Relaxed structures: Fm-3m Au(111) on P21/c Mg3P2O8(011)

15 cells of Au(111) on 2 of Mg3P2O8(011), with [1-21] along [100]; the film is strained by +4.7% and −2.2% in the plane and −1.6% along its normal. The learned potential PET-MAD placed the film on the substrate, for up to three pairs of terminations. DFT then relaxed up to 6 Å on each side of the interface, with the rest of the substrate held and the rest of the film rigid, and the same atoms of each slab alone.

The interface (Au75Mg48O128P32), relaxed in r2SCAN+rVV10:
283
Lattice="5.07 0 0 -1.0412 22.1554 0 0 0 48" pbc="T T F"
O 1.07 3.239 6.815
O 0.55 14.317 6.815
Mg 4.545 2.599 7.744
Mg 4.024 13.677 7.744
O 1.568 5.566 7.77
O 1.047 16.643 7.77
P 1.59 4.057 8
P 1.07 15.135 8
O 3.035 3.645 8.391
O 2.515 14.723 8.391
O 4.354 0.876 8.553
O 3.833 11.954 8.553
Mg 0.912 6.877 8.921
Mg 0.391 17.954 8.921
O 0.615 3.669 9.163
O 0.095 14.746 9.163
O 4.203 6.221 9.607
O 2.358 8.016 9.64
O -0.215 8.538 9.609
O 3.682 17.299 9.607
O 1.837 19.093 9.64
O -0.736 19.616 9.609
P 4.372 0.793 10.065
P 3.751 7.594 10.132
P 3.851 11.871 10.065
P 3.231 18.672 10.132
Mg 4.024 4.168 10.168
Mg 3.503 15.246 10.168
Mg 1.254 9.693 10.334
Mg 0.734 20.771 10.334
O 0.721 0.405 10.555
O 2.827 10.844 10.615
O 0.2 11.483 10.555
O 2.306 21.922 10.615
O 3.885 2.12 10.738
O 3.365 13.198 10.738
O 2.429 4.826 11.291
O 1.909 15.904 11.291
Mg 2.187 1.356 11.503
Mg 1.667 12.434 11.503
O 3.72 7.566 11.674
O 3.199 18.643 11.674
O -0.015 4.789 11.967
O -0.536 15.867 11.967
O 1.087 9.29 12.276
O 0.566 20.367 12.276
P 1.406 4.385 12.352
P 0.885 15.463 12.352
O 1.443 2.858 12.541
O 0.922 13.936 12.541
Mg 3.578 5.827 12.721
Mg 3.058 16.905 12.721
Mg 4.47 8.615 13.143
Mg 3.949 19.693 13.143
O 2.077 0.481 13.339
O 1.556 11.559 13.339
P 1.579 10.037 13.539
P 1.059 21.115 13.539
O 1.91 5.089 13.64
O 1.39 16.167 13.64
O 2.994 9.629 13.936
O 2.473 20.706 13.936
O 4.352 6.915 14.166
O 3.831 17.992 14.166
Mg 1.313 1.979 14.33
Mg 0.793 13.057 14.33
O 0.553 9.618 14.6
O 0.033 20.695 14.6
O 4.706 1.15 15.118
O 4.185 12.227 15.118
O 0.159 3.511 15.214
O -0.361 14.589 15.214
O 2.789 2.85 15.278
O 2.268 13.928 15.278
P 4.203 2.487 15.716
Mg 1.754 4.662 15.708
P 4.375 6.837 15.699
Mg 4.029 10.2 15.708
P 3.683 13.564 15.716
Mg 1.234 15.739 15.708
P 3.854 17.914 15.699
Mg 3.508 21.278 15.708
O 0.719 6.473 16.137
O 0.199 17.551 16.137
O 3.349 5.812 16.201
O 2.828 16.89 16.201
O 3.872 8.174 16.298
O 3.352 19.251 16.298
O 2.434 10.783 16.815
O 1.914 21.861 16.815
Mg 2.195 7.344 17.085
Mg 1.674 18.422 17.085
O 4.227 2.408 17.249
O 3.706 13.486 17.249
O -0.007 10.772 17.479
O -0.527 21.85 17.479
O 1.598 4.234 17.775
O 1.077 15.312 17.775
P 1.408 10.364 17.877
P 0.887 21.442 17.877
O 1.431 8.842 18.076
O 0.911 19.92 18.076
Mg 4.109 0.708 18.273
Mg 3.588 11.786 18.273
Mg -0.08 3.515 18.664
Mg -0.6 14.593 18.664
O 2.077 6.459 18.861
O 1.556 17.536 18.861
P 2.1 4.937 19.06
P 1.58 16.015 19.06
O 1.911 11.067 19.162
O 1.39 22.144 19.162
O 3.515 4.529 19.457
O 2.994 15.606 19.457
O 4.872 1.815 19.687
O 4.352 12.892 19.687
Mg 1.313 7.957 19.852
Mg 0.793 19.035 19.852
O 1.074 4.517 20.121
O 0.553 15.595 20.121
O 4.706 7.127 20.639
O 4.185 18.205 20.639
O 0.159 9.489 20.736
O -0.361 20.566 20.736
O 2.789 8.828 20.799
O 2.268 19.905 20.799
P 4.895 1.736 21.22
Mg 4.549 5.1 21.229
P 4.203 8.464 21.238
Mg 1.754 10.639 21.229
P 4.375 12.814 21.22
Mg 4.029 16.178 21.229
P 3.683 19.542 21.238
Mg 1.234 21.717 21.229
O 3.869 0.712 21.722
O 1.24 1.373 21.659
O 3.349 11.79 21.722
O 0.719 12.451 21.659
O 4.393 3.073 21.819
O 3.872 14.151 21.819
O 2.955 5.683 22.337
O 2.434 16.761 22.337
Mg 2.715 2.244 22.607
Mg 2.195 13.321 22.607
O 4.227 8.386 22.771
O 3.706 19.464 22.771
O 0.514 5.672 23.001
O -0.007 16.75 23.001
O 1.598 10.211 23.296
O 1.077 21.289 23.296
P 1.929 5.264 23.398
P 1.408 16.341 23.398
O 1.952 3.742 23.597
O 1.431 14.819 23.597
Mg 4.109 6.686 23.794
Mg 3.588 17.764 23.794
Mg -0.076 9.465 24.217
Mg -0.605 20.543 24.225
O 2.579 1.368 24.404
O 2.067 12.437 24.393
P 2.091 10.91 24.587
P 1.561 21.996 24.59
O 2.418 6.009 24.667
O 1.905 17.098 24.657
O 3.51 10.49 24.956
O 2.978 21.578 24.988
O -0.234 7.734 25.303
O -0.742 18.816 25.294
Mg 1.841 2.885 25.438
Mg 1.35 13.94 25.425
O 1.042 10.466 25.624
O 0.526 21.565 25.645
O 0.131 2.113 26.193
O -0.366 13.213 26.168
O 0.149 15.573 26.198
O 0.683 4.465 26.337
O 3.305 3.837 26.385
O 2.782 14.905 26.391
Mg 2.247 5.645 26.628
Mg 1.726 16.688 26.592
Mg 5.018 0.048 26.739
Mg 4.519 11.173 26.708
P -0.253 7.731 26.849
P 4.23 14.553 26.815
P -0.761 18.768 26.838
P 4.72 3.44 26.872
O 1.155 7.34 27.348
O 0.64 18.352 27.328
O 3.731 6.77 27.388
O 4.36 9.102 27.381
O 2.745 11.64 27.429
O 3.231 17.783 27.355
O 3.828 20.123 27.395
O 3.383 0.607 27.781
Mg 2.617 8.412 28.186
Mg 2.131 19.312 28.224
O 4.338 14.542 28.324
O 4.733 3.345 28.384
O 0.935 0.581 28.485
O 0.434 11.705 28.475
P 1.937 11.399 28.687
P 2.362 0.136 28.832
O 1.345 20.793 29.07
O 2.072 9.946 29.19
Mg 4.557 1.668 29.291
Mg 4.352 12.992 29.417
O 2.509 12.396 29.727
O 2.849 0.894 30.115
Au 2.698 18.611 31.626
Au 4.363 5.659 31.658
Au 1.898 6.986 31.651
Au 4.536 8.47 31.714
Au 2.521 15.805 31.73
Au 0.079 17.216 31.691
Au 1.212 1.02 31.85
Au 1.752 4.15 31.766
Au 2.068 9.823 31.792
Au -0.141 14.353 31.805
Au 0.294 20.07 31.762
Au 2.925 21.431 31.846
Au 4.243 2.885 31.872
Au -0.325 11.378 31.884
Au 2.242 12.878 31.95
Au 4.784 0.975 34.111
Au 2.418 2.467 34.069
Au 2.699 5.437 34.114
Au 0.248 6.906 34.103
Au 2.855 8.335 34.109
Au 0.4 9.807 34.139
Au 3.01 11.269 34.145
Au 3.233 14.299 34.146
Au 0.823 15.779 34.125
Au 3.466 17.219 34.111
Au 1.042 18.684 34.118
Au 3.646 20.119 34.145
Au 1.165 21.657 34.089
Au 0.073 4.021 34.197
Au 0.578 12.811 34.178
Au 3.192 0.914 36.439
Au 0.757 2.391 36.439
Au 3.392 3.868 36.439
Au 0.956 5.345 36.439
Au 3.591 6.822 36.439
Au 1.155 8.299 36.439
Au 3.79 9.776 36.439
Au 1.355 11.253 36.439
Au 3.989 12.73 36.439
Au 1.554 14.207 36.439
Au 4.188 15.684 36.439
Au 1.753 17.161 36.439
Au -0.682 18.638 36.439
Au 1.952 20.116 36.439
Au -0.483 21.593 36.439
Au 1.485 0.859 38.765
Au 4.119 2.336 38.765
Au 1.684 3.813 38.765
Au 4.318 5.29 38.765
Au 1.883 6.767 38.765
Au 4.518 8.244 38.765
Au 2.082 9.721 38.765
Au -0.353 11.198 38.765
Au 2.281 12.675 38.765
Au -0.154 14.152 38.765
Au 2.48 15.629 38.765
Au 0.045 17.106 38.765
Au 2.68 18.584 38.765
Au 0.244 20.061 38.765
Au 2.879 21.538 38.765
Au 4.845 0.802 41.141
Au 2.41 2.28 41.141
Au -0.025 3.756 41.141
Au 2.609 5.234 41.141
Au 0.174 6.711 41.141
Au 2.808 8.188 41.141
Au 0.373 9.665 41.141
Au 3.007 11.142 41.141
Au 0.572 12.619 41.141
Au 3.207 14.096 41.141
Au 0.771 15.573 41.141
Au 3.406 17.05 41.141
Au 0.971 18.527 41.141
Au 3.605 20.004 41.141
Au 1.17 21.481 41.141

The strained slab of Fm-3m Au(111) alone (Au75), relaxed in r2SCAN+rVV10:
75
Lattice="5.07 0 0 -1.0412 22.1554 0 0 0 23.04" pbc="T T F"
Au 1.532 1.058 6.866
Au 4.166 2.537 6.866
Au 1.73 4.012 6.867
Au 4.366 5.491 6.867
Au 1.93 6.967 6.866
Au 4.565 8.445 6.866
Au 2.13 9.922 6.865
Au -0.305 11.398 6.865
Au 2.329 12.875 6.865
Au -0.107 14.351 6.865
Au 2.528 15.828 6.865
Au 0.093 17.306 6.866
Au 2.727 18.782 6.866
Au 0.292 20.259 6.866
Au 2.927 21.737 6.866
Au 4.887 0.996 9.211
Au 2.451 2.473 9.211
Au 0.015 3.951 9.212
Au 2.65 5.428 9.211
Au 0.215 6.905 9.211
Au 2.85 8.382 9.211
Au 0.415 9.859 9.211
Au 3.049 11.336 9.211
Au 0.614 12.812 9.211
Au 3.248 14.289 9.211
Au 0.813 15.766 9.211
Au 3.447 17.243 9.211
Au 1.012 18.72 9.211
Au 3.647 20.197 9.211
Au 1.211 21.675 9.211
Au 3.182 0.931 11.521
Au 0.747 2.408 11.521
Au 3.382 3.885 11.521
Au 0.946 5.362 11.521
Au 3.581 6.839 11.521
Au 1.145 8.316 11.521
Au 3.78 9.793 11.521
Au 1.344 11.27 11.521
Au 3.979 12.747 11.521
Au 1.544 14.224 11.521
Au 4.178 15.701 11.521
Au 1.743 17.178 11.521
Au -0.693 18.655 11.521
Au 1.942 20.133 11.521
Au -0.493 21.61 11.521
Au 1.474 0.876 13.848
Au 4.109 2.353 13.848
Au 1.674 3.83 13.848
Au 4.308 5.307 13.848
Au 1.873 6.784 13.848
Au 4.507 8.261 13.848
Au 2.072 9.738 13.848
Au -0.363 11.215 13.848
Au 2.271 12.692 13.848
Au -0.164 14.169 13.848
Au 2.47 15.646 13.848
Au 0.035 17.123 13.848
Au 2.669 18.601 13.848
Au 0.234 20.078 13.848
Au 2.869 21.555 13.848
Au 4.835 0.819 16.223
Au 2.4 2.296 16.223
Au -0.035 3.773 16.223
Au 2.599 5.25 16.223
Au 0.164 6.728 16.223
Au 2.798 8.205 16.223
Au 0.363 9.682 16.223
Au 2.997 11.159 16.223
Au 0.562 12.636 16.223
Au 3.197 14.113 16.223
Au 0.761 15.59 16.223
Au 3.396 17.067 16.223
Au 0.96 18.544 16.223
Au 3.595 20.021 16.223
Au 1.159 21.498 16.223
